Relaxed crystal structures

BaAgInSe3 (Cmcm), relaxed in r2SCAN+rVV10:
{"group": "Cmcm", "cell": {"a": 4.22, "b": 13.664, "c": 10.772}, "sites": [["Ba", "4c", 0, 0.7519, 0.25], ["In", "4a", 0, 0, 0], ["Ag", "4c", 0, 0.4584, 0.25], ["Se", "8f", 0, 0.3642, 0.0385], ["Se", "4c", 0, 0.0737, 0.25]]}

LiTlAgInS4 (I-4), relaxed in r2SCAN+rVV10:
{"group": "I-4", "cell": {"a": 5.776, "c": 11.411}, "sites": [["Ag", "2a", 0, 0, 0], ["In", "2b", 0, 0, 0.5], ["Li", "2c", 0, 0.5, 0.25], ["Tl", "2d", 0, 0.5, 0.75], ["S", "8g", 0.245, 0.2649, 0.1265]]}

LiTlAgInSe4 (I-4), relaxed in r2SCAN+rVV10:
{"group": "I-4", "cell": {"a": 6.034, "c": 11.949}, "sites": [["Ag", "2a", 0, 0, 0], ["In", "2b", 0, 0, 0.5], ["Li", "2c", 0, 0.5, 0.25], ["Tl", "2d", 0, 0.5, 0.75], ["Se", "8g", 0.2421, 0.2633, 0.1259]]}

Li5Tl4Ag4Zn2In5S20 (I-4), relaxed in r2SCAN+rVV10:
{"group": "I-4", "cell": {"a": 5.784, "c": 55.485}, "sites": [["Tl", "2a", 0, 0, 0], ["Tl", "2b", 0, 0, 0.5], ["Li", "4f", 0, 0.5, 0.0506], ["Zn", "4f", 0, 0.5, 0.9478], ["Tl", "4e", 0, 0, 0.0977], ["Ag", "4e", 0, 0, 0.5983], ["In", "4f", 0, 0.5, 0.1492], ["Li", "4f", 0, 0.5, 0.8507], ["Ag", "4e", 0, 0, 0.1998], ["In", "4e", 0, 0, 0.6995], ["Li", "2c", 0, 0.5, 0.25], ["In", "2d", 0, 0.5, 0.75], ["S", "8g", 0.2577, 0.2429, 0.0274], ["S", "8g", 0.7437, 0.2478, 0.0709], ["S", "8g", 0.2532, 0.246, 0.125], ["S", "8g", 0.2584, 0.7485, 0.1736], ["S", "8g", 0.2526, 0.2595, 0.2257]]}

Li6Ag4Cd2In7AsS20 (I-4), relaxed in r2SCAN+rVV10:
{"group": "I-4", "cell": {"a": 5.746, "c": 55.61}, "sites": [["As", "2a", 0, 0, 0], ["Li", "2b", 0, 0, 0.5], ["Li", "4f", 0, 0.5, 0.0477], ["Cd", "4f", 0, 0.5, 0.9494], ["In", "4e", 0, 0, 0.0969], ["Ag", "4e", 0, 0, 0.6], ["In", "4f", 0, 0.5, 0.1483], ["Li", "4f", 0, 0.5, 0.8511], ["Ag", "4e", 0, 0, 0.1991], ["In", "4e", 0, 0, 0.6994], ["Li", "2c", 0, 0.5, 0.25], ["In", "2d", 0, 0.5, 0.75], ["S", "8g", 0.2217, 0.2323, 0.0212], ["S", "8g", 0.7617, 0.266, 0.0719], ["S", "8g", 0.2461, 0.2334, 0.1243], ["S", "8g", 0.2592, 0.7469, 0.173], ["S", "8g", 0.2511, 0.2588, 0.2255]]}

Li6Ag4Cd2In7AsSe4S16 (I-4), relaxed in r2SCAN+rVV10:
{"group": "I-4", "cell": {"a": 5.792, "c": 56.253}, "sites": [["As", "2a", 0, 0, 0], ["Li", "2b", 0, 0, 0.5], ["Li", "4f", 0, 0.5, 0.0533], ["Cd", "4f", 0, 0.5, 0.946], ["In", "4e", 0, 0, 0.1004], ["Ag", "4e", 0, 0, 0.6033], ["In", "4f", 0, 0.5, 0.1506], ["Li", "4f", 0, 0.5, 0.8489], ["Ag", "4e", 0, 0, 0.2002], ["In", "4e", 0, 0, 0.7005], ["Li", "2c", 0, 0.5, 0.25], ["In", "2d", 0, 0.5, 0.75], ["Se", "8g", 0.2262, 0.2442, 0.0237], ["S", "8g", 0.7586, 0.262, 0.0759], ["S", "8g", 0.245, 0.2346, 0.1271], ["S", "8g", 0.2589, 0.7462, 0.1747], ["S", "8g", 0.252, 0.2584, 0.2261]]}

Li3Ag4Cd6In7S20 (I-4), relaxed in r2SCAN+rVV10:
{"group": "I-4", "cell": {"a": 5.832, "c": 56.397}, "sites": [["Cd", "2a", 0, 0, 0], ["Cd", "2b", 0, 0, 0.5], ["Cd", "4f", 0, 0.5, 0.0538], ["In", "4f", 0, 0.5, 0.947], ["Cd", "4e", 0, 0, 0.1054], ["Li", "4e", 0, 0, 0.6022], ["In", "4f", 0, 0.5, 0.1513], ["Ag", "4f", 0, 0.5, 0.8504], ["Ag", "4e", 0, 0, 0.2027], ["In", "4e", 0, 0, 0.7002], ["Li", "2c", 0, 0.5, 0.25], ["In", "2d", 0, 0.5, 0.75], ["S", "8g", 0.254, 0.2459, 0.026], ["S", "8g", 0.739, 0.2485, 0.0769], ["S", "8g", 0.254, 0.2725, 0.1253], ["S", "8g", 0.2479, 0.7476, 0.176], ["S", "8g", 0.2571, 0.2619, 0.2264]]}

Li3Ag4Cd6In7S20 (I-4), relaxed in r2SCAN:
{"group": "I-4", "cell": {"a": 5.858, "c": 56.813}, "sites": [["Cd", "2a", 0, 0, 0], ["Cd", "2b", 0, 0, 0.5], ["Cd", "4f", 0, 0.5, 0.0537], ["In", "4f", 0, 0.5, 0.9472], ["Cd", "4e", 0, 0, 0.1053], ["Li", "4e", 0, 0, 0.6024], ["In", "4f", 0, 0.5, 0.1513], ["Ag", "4f", 0, 0.5, 0.8504], ["Ag", "4e", 0, 0, 0.2025], ["In", "4e", 0, 0, 0.7003], ["Li", "2c", 0, 0.5, 0.25], ["In", "2d", 0, 0.5, 0.75], ["S", "8g", 0.2544, 0.2455, 0.026], ["S", "8g", 0.7393, 0.2477, 0.0766], ["S", "8g", 0.2519, 0.2717, 0.1254], ["S", "8g", 0.2483, 0.7455, 0.176], ["S", "8g", 0.2584, 0.2607, 0.2263]]}

Li3Ag5Cd8In8S24 (P2), relaxed in r2SCAN:
{"group": "P2", "cell": {"a": 5.848, "b": 34.173, "c": 5.879, "beta": 90}, "sites": [["Cd", "1a", 0, 0, 0], ["Cd", "1d", 0.5, 0.0008, 0.5], ["Cd", "1b", 0, 0.0898, 0.5], ["In", "1c", 0.5, 0.0878, 0], ["Cd", "1a", 0, 0.175, 0], ["Li", "1d", 0.5, 0.1703, 0.5], ["In", "1b", 0, 0.2514, 0.5], ["Ag", "1c", 0.5, 0.2488, 0], ["Ag", "1a", 0, 0.3362, 0], ["In", "1d", 0.5, 0.333, 0.5], ["Li", "1b", 0, 0.4156, 0.5], ["In", "1c", 0.5, 0.4152, 0], ["Ag", "1d", 0.5, 0.4953, 0.5], ["In", "1a", 0, 0.4974, 0], ["Ag", "1c", 0.5, 0.5793, 0], ["In", "1b", 0, 0.5807, 0.5], ["Ag", "1a", 0, 0.6652, 0], ["In", "1d", 0.5, 0.6631, 0.5], ["Li", "1b", 0, 0.744, 0.5], ["Cd", "1c", 0.5, 0.7394, 0], ["Cd", "1d", 0.5, 0.8246, 0.5], ["In", "1a", 0, 0.8266, 0], ["Cd", "1c", 0.5, 0.9144, 0], ["Cd", "1b", 0, 0.9136, 0.5], ["S", "2e", 0.2525, 0.0435, 0.2459], ["S", "2e", 0.7386, 0.1275, 0.2472], ["S", "2e", 0.2521, 0.2084, 0.2712], ["S", "2e", 0.2485, 0.2924, 0.7448], ["S", "2e", 0.2576, 0.376, 0.2605], ["S", "2e", 0.7585, 0.4548, 0.242], ["S", "2e", 0.2396, 0.5384, 0.2525], ["S", "2e", 0.251, 0.6219, 0.7426], ["S", "2e", 0.2476, 0.7059, 0.2704], ["S", "2e", 0.7614, 0.7869, 0.2474], ["S", "2e", 0.2475, 0.8709, 0.2458], ["S", "2e", 0.25, 0.9572, 0.7474]]}

Li3Ag4CuCd4In8S20 (I-4), relaxed in r2SCAN:
{"group": "I-4", "cell": {"a": 5.811, "c": 56.675}, "sites": [["Cu", "2a", 0, 0, 0], ["In", "2b", 0, 0, 0.5], ["Cd", "4f", 0, 0.5, 0.0506], ["In", "4f", 0, 0.5, 0.9499], ["Cd", "4e", 0, 0, 0.1032], ["Li", "4e", 0, 0, 0.6002], ["In", "4f", 0, 0.5, 0.1499], ["Ag", "4f", 0, 0.5, 0.8517], ["Ag", "4e", 0, 0, 0.2019], ["In", "4e", 0, 0, 0.6996], ["Li", "2c", 0, 0.5, 0.25], ["In", "2d", 0, 0.5, 0.75], ["S", "8g", 0.2428, 0.2331, 0.0225], ["S", "8g", 0.74, 0.2487, 0.0741], ["S", "8g", 0.2533, 0.2718, 0.1236], ["S", "8g", 0.248, 0.7461, 0.1749], ["S", "8g", 0.2577, 0.2613, 0.226]]}

Li4Ag5CuCd4In10S24 (P-4), relaxed in r2SCAN+rVV10:
{"group": "P-4", "cell": {"a": 5.78, "c": 33.774}, "sites": [["In", "1a", 0, 0, 0], ["Cu", "1c", 0.5, 0.5, 0], ["In", "2g", 0, 0.5, 0.0855], ["Cd", "2g", 0, 0.5, 0.918], ["Cd", "2e", 0, 0, 0.1723], ["Li", "2f", 0.5, 0.5, 0.1667], ["In", "2g", 0, 0.5, 0.2495], ["Ag", "2g", 0, 0.5, 0.7517], ["Ag", "2e", 0, 0, 0.3369], ["In", "2f", 0.5, 0.5, 0.333], ["Li", "2g", 0, 0.5, 0.4168], ["In", "2g", 0, 0.5, 0.5827], ["In", "1b", 0, 0, 0.5], ["Ag", "1d", 0.5, 0.5, 0.5], ["S", "4h", 0.2536, 0.2716, 0.0376], ["S", "4h", 0.7455, 0.2541, 0.1237], ["S", "4h", 0.2576, 0.2705, 0.2062], ["S", "4h", 0.2464, 0.7467, 0.2919], ["S", "4h", 0.2564, 0.2615, 0.3772], ["S", "4h", 0.7598, 0.2481, 0.4571]]}

Li4Ag5CuCd4In8Ga2S24 (P-4), relaxed in r2SCAN:
{"group": "P-4", "cell": {"a": 5.784, "c": 33.548}, "sites": [["In", "1a", 0, 0, 0], ["Cu", "1c", 0.5, 0.5, 0], ["In", "2g", 0, 0.5, 0.0867], ["Cd", "2g", 0, 0.5, 0.9162], ["Cd", "2e", 0, 0, 0.1749], ["Li", "2f", 0.5, 0.5, 0.1713], ["In", "2g", 0, 0.5, 0.2548], ["Ag", "2g", 0, 0.5, 0.7464], ["Ag", "2e", 0, 0, 0.338], ["Ga", "2f", 0.5, 0.5, 0.3354], ["Li", "2g", 0, 0.5, 0.4152], ["In", "2g", 0, 0.5, 0.5843], ["In", "1b", 0, 0, 0.5], ["Ag", "1d", 0.5, 0.5, 0.5], ["S", "4h", 0.2537, 0.2708, 0.0383], ["S", "4h", 0.7457, 0.2556, 0.1258], ["S", "4h", 0.2537, 0.2674, 0.2107], ["S", "4h", 0.2631, 0.7301, 0.2976], ["S", "4h", 0.2698, 0.2734, 0.375], ["S", "4h", 0.7601, 0.2457, 0.4563]]}

Li4Ag5CuCd4In10S24 (P1), relaxed in r2SCAN+rVV10:
{"group": "P1", "cell": {"a": 20.952, "b": 8.142, "c": 6.618, "alpha": 90.05, "beta": 89.9, "gamma": 89.99}, "sites": [["Cd", "1a", 0, 0, 0], ["Cd", "1a", 0.0014, 0.507, 0.0007], ["Cd", "1a", 0.8864, 0.0042, 0.5019], ["Cd", "1a", 0.8879, 0.504, 0.5015], ["Ag", "1a", 0.1709, 0.2609, 0.0029], ["In", "1a", 0.1752, 0.7612, -0.0059], ["In", "1a", 0.0566, 0.252, 0.5004], ["Ag", "1a", 0.0648, 0.755, 0.4965], ["Li", "1a", 0.3382, 0.0183, -0.0075], ["In", "1a", 0.338, 0.5087, -0.0052], ["In", "1a", 0.2255, 0.0136, 0.4957], ["Li", "1a", 0.2261, 0.5083, 0.4943], ["Cu", "1a", 0.4987, 0.2627, -0.0043], ["In", "1a", 0.5014, 0.7631, -0.0055], ["In", "1a", 0.3906, 0.2638, 0.4933], ["Ag", "1a", 0.3908, 0.7652, 0.4993], ["Li", "1a", 0.659, 0.0106, -0.0054], ["In", "1a", 0.6607, 0.5058, -0.0004], ["In", "1a", 0.5523, 0.0183, 0.4941], ["Li", "1a", 0.5514, 0.5055, 0.4983], ["Ag", "1a", 0.825, 0.255, -0.0019], ["In", "1a", 0.8285, 0.7518, 0.0024], ["In", "1a", 0.7158, 0.2614, 0.4973], ["Ag", "1a", 0.7151, 0.7602, 0.509], ["S", "1a", 0.001, 0.0042, 0.3824], ["S", "1a", 0.0026, 0.5029, 0.3829], ["S", "1a", 0.8849, -0.0005, 0.884], ["S", "1a", 0.8866, 0.5074, 0.8836], ["S", "1a", 0.1686, 0.264, 0.3852], ["S", "1a", 0.1781, 0.7568, 0.3676], ["S", "1a", 0.0563, 0.2526, 0.8726], ["S", "1a", 0.0634, 0.7543, 0.88], ["S", "1a", 0.3351, 0.0196, 0.3593], ["S", "1a", 0.3341, 0.5086, 0.369], ["S", "1a", 0.2298, 0.0093, 0.869], ["S", "1a", 0.2279, 0.5119, 0.86], ["S", "1a", 0.4995, 0.2642, 0.347], ["S", "1a", 0.5058, 0.7588, 0.3694], ["S", "1a", 0.395, 0.2616, 0.8699], ["S", "1a", 0.3894, 0.7663, 0.8827], ["S", "1a", 0.6625, 0.0147, 0.3618], ["S", "1a", 0.6593, 0.5057, 0.3736], ["S", "1a", 0.5491, 0.026, 0.8713], ["S", "1a", 0.5494, 0.5004, 0.8713], ["S", "1a", 0.8271, 0.255, 0.3814], ["S", "1a", 0.8296, 0.7531, 0.3746], ["S", "1a", 0.7115, 0.2537, 0.8707], ["S", "1a", 0.7157, 0.7608, 0.8906]]}
